Relaxed structures from a DFT study of the (211) twin boundary in C11b WSi2

They can include metastable forms and reference structures, such as a clean host or a free molecule. Learned potentials proposed many of the starting structures, and made any amorphous part.

One form of the boundary (WSi2), relaxed in r2SCAN:
{"group": "P2_1/m", "cell": {"a": 4.515, "b": 25.862, "c": 6.404, "beta": 99.78}, "sites": [["Si", "2e", 0.0852, 0.75, 0.7292], ["Si", "2e", 0.1718, 0.75, 0.1359], ["Si", "4f", 0.0155, 0.1007, 0.5636], ["Si", "4f", 0.0785, 0.5628, 0.8224], ["Si", "4f", 0.2136, 0.173, 0.3343], ["Si", "4f", 0.2768, 0.0089, 0.5964], ["Si", "4f", 0.3041, 0.2031, 0.73], ["Si", "4f", 0.341, 0.6554, 0.8608], ["Si", "4f", 0.3682, 0.0463, 0.9836], ["Si", "4f", 0.4276, 0.6176, 0.2408], ["W", "2e", 0.3796, 0.25, 0.1065], ["W", "4f", 0.1173, 0.1357, 0.9521], ["W", "4f", 0.1774, 0.527, 0.2103], ["W", "4f", 0.2454, 0.6893, 0.4693], ["W", "4f", 0.4704, 0.0822, 0.3699]]}

One form of the boundary (WSi2), relaxed in r2SCAN:
{"group": "P2_1/c", "cell": {"a": 6.404, "b": 25.887, "c": 4.515, "beta": 99.78}, "sites": [["Si", "4e", 0.0347, 0.5911, 0.2585], ["Si", "4e", 0.0597, 0.6807, 0.5177], ["Si", "4e", 0.1148, 0.2014, 0.5135], ["Si", "4e", 0.1948, 0.0182, 0.0469], ["Si", "4e", 0.2258, 0.573, 0.8091], ["Si", "4e", 0.3536, 0.1283, 0.3395], ["Si", "4e", 0.3723, 0.7365, 0.7133], ["Si", "4e", 0.3855, 0.0362, 0.5977], ["Si", "4e", 0.4568, 0.6439, 0.6197], ["W", "2c", 0, 0, 0.5], ["W", "4e", 0.1583, 0.1085, 0.7861], ["W", "4e", 0.2587, 0.6635, 0.0655], ["W", "4e", 0.3146, 0.2131, 0.0571], ["W", "4e", 0.4196, 0.5544, 0.3542]]}

One form of the boundary (WSi2), relaxed in r2SCAN:
{"group": "P2_1/c", "cell": {"a": 6.404, "b": 25.887, "c": 4.515, "beta": 99.78}, "sites": [["Si", "4e", 0.0432, 0.6439, 0.3803], ["Si", "4e", 0.1145, 0.0362, 0.4023], ["Si", "4e", 0.1278, 0.7365, 0.2868], ["Si", "4e", 0.1464, 0.1283, 0.6605], ["Si", "4e", 0.2742, 0.573, 0.1909], ["Si", "4e", 0.3052, 0.0182, 0.9531], ["Si", "4e", 0.3852, 0.2014, 0.4865], ["Si", "4e", 0.4403, 0.6807, 0.4823], ["Si", "4e", 0.4653, 0.5911, 0.7415], ["W", "2d", 0.5, 0, 0.5], ["W", "4e", 0.0804, 0.5544, 0.6458], ["W", "4e", 0.1854, 0.2131, 0.9429], ["W", "4e", 0.2413, 0.6635, 0.9345], ["W", "4e", 0.3418, 0.1085, 0.2139]]}

The boundary's supercell (108 Si and 54 W atoms), relaxed in r2SCAN:
162
Lattice="9.3358 3.9674 0 -2.8725 7.9348 0 0 0 25.8618" pbc="T T T"
Si 0.708 1.526 0.442
Si 2.862 5.493 0.442
Si 5.017 9.46 0.442
Si 2.877 2.952 0.869
Si -2.15 6.919 0.869
Si 5.031 6.919 0.869
W 5.025 4.366 1.371
W -0.002 8.334 1.371
W 7.179 8.334 1.37
Si -0.009 5.76 1.848
Si 7.173 5.76 1.848
Si 2.146 9.727 1.848
Si 0.021 3.227 2.284
Si 7.202 3.227 2.284
Si 2.175 7.195 2.284
W 0.01 0.656 2.756
W 2.164 4.623 2.756
W 4.319 8.591 2.755
Si 2.117 2.063 3.262
Si 4.272 6.03 3.262
Si 6.426 9.998 3.262
Si 4.293 3.49 3.72
Si -0.734 7.457 3.72
Si 6.447 7.457 3.719
W -0.736 4.857 4.141
W 6.445 4.857 4.141
W 1.418 8.825 4.141
Si -0.704 2.278 4.494
Si 1.45 6.245 4.494
Si 3.605 10.212 4.494
W 1.35 1.085 5.71
Si 3.329 2.556 5.711
Si 1.099 3.829 5.708
Si 8.28 3.829 5.708
W 3.505 5.053 5.71
Si -1.697 6.523 5.711
Si 5.484 6.523 5.711
Si 3.254 7.796 5.709
W 5.659 9.02 5.71
Si -0.701 2.278 6.927
Si 1.454 6.245 6.926
Si 3.608 10.212 6.927
W -0.733 4.857 7.279
W 6.449 4.857 7.279
W 1.422 8.825 7.279
Si 4.295 3.49 7.7
Si -0.731 7.458 7.7
Si 6.45 7.458 7.7
Si 2.12 2.064 8.158
Si 4.275 6.031 8.158
Si 6.429 9.998 8.158
W 0.013 0.657 8.665
W 2.168 4.624 8.665
W 4.322 8.591 8.665
Si 0.024 3.228 9.136
Si 7.206 3.228 9.136
Si 2.179 7.195 9.136
Si -0.005 5.761 9.572
Si 7.176 5.761 9.572
Si 2.149 9.728 9.572
W 5.028 4.367 10.049
W 0.001 8.334 10.049
W 7.183 8.334 10.049
Si 2.88 2.952 10.551
Si -2.147 6.92 10.551
Si 5.035 6.92 10.551
Si 0.711 1.526 10.978
Si 2.866 5.494 10.978
Si 5.02 9.461 10.978
W 0.716 4.099 11.478
W 7.898 4.098 11.478
W 2.871 8.066 11.478
Si 5.751 2.7 11.944
Si 0.724 6.668 11.944
Si 7.905 6.668 11.944
Si -1.438 5.235 12.406
Si 5.743 5.235 12.407
Si 0.716 9.202 12.406
W 3.596 3.837 12.873
W -1.431 7.804 12.873
W 5.75 7.804 12.873
Si 1.447 2.442 13.373
Si 3.601 6.409 13.373
Si 5.755 10.377 13.373
Si 1.432 4.983 13.799
Si 8.613 4.983 13.799
Si 3.586 8.95 13.8
W -0.716 3.569 14.301
W 6.466 3.568 14.301
W 1.439 7.536 14.302
Si 4.318 2.175 14.779
Si -0.709 6.142 14.779
Si 6.472 6.142 14.779
Si 4.288 4.708 15.215
Si -0.739 8.675 15.215
Si 6.443 8.675 15.215
W 2.144 3.311 15.686
W 4.299 7.279 15.686
W 6.453 11.246 15.686
Si 0.037 1.905 16.193
Si 2.192 5.872 16.193
Si 4.346 9.839 16.193
Si 0.016 4.445 16.65
Si 7.198 4.445 16.651
Si 2.171 8.412 16.651
W 5.045 3.078 17.072
W 0.018 7.045 17.072
W 7.2 7.045 17.072
Si 2.858 1.69 17.424
Si 5.013 5.657 17.425
Si 7.167 9.625 17.424
W 0.805 2.882 18.641
Si 3.21 4.106 18.639
Si 0.979 5.379 18.642
Si 8.161 5.379 18.642
W 2.959 6.849 18.641
Si -1.817 8.074 18.639
Si 5.364 8.073 18.639
Si 3.134 9.346 18.642
W 5.113 10.817 18.641
Si 2.855 1.69 19.858
Si 5.01 5.657 19.857
Si 7.164 9.624 19.858
W 5.042 3.077 20.21
W 0.014 7.045 20.21
W 7.196 7.045 20.21
Si 0.013 4.445 20.631
Si 7.195 4.444 20.631
Si 2.168 8.412 20.631
Si 0.034 1.904 21.089
Si 2.189 5.871 21.089
Si 4.343 9.839 21.089
W 2.141 3.311 21.596
W 4.295 7.278 21.596
W 6.45 11.246 21.596
Si 4.285 4.707 22.067
Si -0.742 8.675 22.067
Si 6.439 8.674 22.067
Si 4.314 2.174 22.503
Si -0.713 6.141 22.503
Si 6.469 6.141 22.503
W -0.719 3.568 22.98
W 6.462 3.568 22.98
W 1.435 7.535 22.98
Si 1.429 4.983 23.482
Si 8.61 4.983 23.482
Si 3.583 8.95 23.482
Si 1.443 2.441 23.909
Si 3.598 6.409 23.909
Si 5.752 10.376 23.909
W 3.593 3.836 24.409
W -1.434 7.804 24.409
W 5.747 7.804 24.409
Si -1.442 5.234 24.875
Si 5.739 5.234 24.875
Si 0.713 9.202 24.875
Si 5.747 2.7 25.337
Si 0.72 6.667 25.337
Si 7.901 6.667 25.337
W 0.713 4.098 25.804
W 7.894 4.098 25.804
W 2.867 8.065 25.804

The cleaved cell (36 Si and 18 W atoms), relaxed in r2SCAN:
54
Lattice="5.0269 -3.9674 0 2.1544 3.9674 0 0 0 38.8618" pbc="T T F"
Si 4.112 -1.598 6.904
W 4.3 0.855 7.462
Si 2.121 -0.471 7.819
Si 2.176 2.008 8.254
W 5.029 -3.306 8.763
Si 5.054 -0.761 9.136
Si 2.876 -2.156 9.679
W 2.887 0.4 10.188
Si 2.885 2.963 10.604
Si 5.758 -2.427 11.048
W 5.765 0.141 11.557
Si 3.614 -1.261 12.026
Si 3.607 1.288 12.493
W 1.454 -0.117 12.971
Si 1.462 2.452 13.452
Si 4.321 -2.938 13.873
W 4.329 -0.384 14.385
Si 4.332 2.187 14.861
Si 2.147 0.757 15.291
W 2.158 3.326 15.777
Si 5.076 -2.051 16.273
Si 5.056 0.491 16.732
W 2.903 -0.877 17.156
Si 2.868 1.698 17.503
Si 3.853 -2.547 18.731
W 5.832 -1.076 18.726
Si 1.054 0.146 18.705
Si 2.838 1.694 19.949
W 2.87 -0.885 20.292
Si 5.029 0.482 20.716
Si 5.048 -2.059 21.176
W 2.129 3.316 21.684
Si 2.116 0.745 22.156
Si 4.301 2.175 22.589
W 4.294 -0.397 23.062
Si 4.286 -2.947 23.574
Si 1.43 2.442 23.993
W 1.424 -0.128 24.493
Si 3.574 1.27 24.966
Si 3.575 -1.271 25.432
W 5.726 0.13 25.883
Si 5.731 -2.434 26.366
Si 2.859 2.949 26.837
W 2.858 0.386 27.305
Si 2.849 -2.184 27.814
Si 5.003 -0.759 28.261
W 5.004 -3.323 28.672
Si 2.121 2.055 29.185
Si 2.146 -0.517 29.724
W 4.275 0.906 30.099
Si 4.293 -1.716 30.61
Si 6.393 -0.228 31.042
W 1.39 1.098 31.399
Si 3.358 2.612 31.958
